Relaxed structures from a DFT study of gaseous SeBr2; name: selenium dibromide

They can include metastable forms and fragments. An ion may have rearranged or come apart. Learned potentials proposed many of the starting structures.

The neutral form of SeBr2 (2 Br and 1 Se atoms, singlet), relaxed in ωB97X-D3(BJ):
3
pbc="F F F"
Se 0.304 0.769 -0.514
Br 1.488 -1.034 0.256
Br -1.793 0.265 0.258

The cation of SeBr2 (2 Br and 1 Se atoms, charge +1, doublet), relaxed in ωB97X-D3(BJ):
3
pbc="F F F"
Se 0.208 0.728 -0.502
Br 1.558 -0.895 0.169
Br -1.766 0.168 0.334

The anion of SeBr2 (2 Br and 1 Se atoms, charge -1, doublet), relaxed in ωB97X-D3(BJ):
3
pbc="F F F"
Se 0.128 0.315 -0.244
Br 2.211 -1.067 0.13
Br -2.339 0.752 0.113
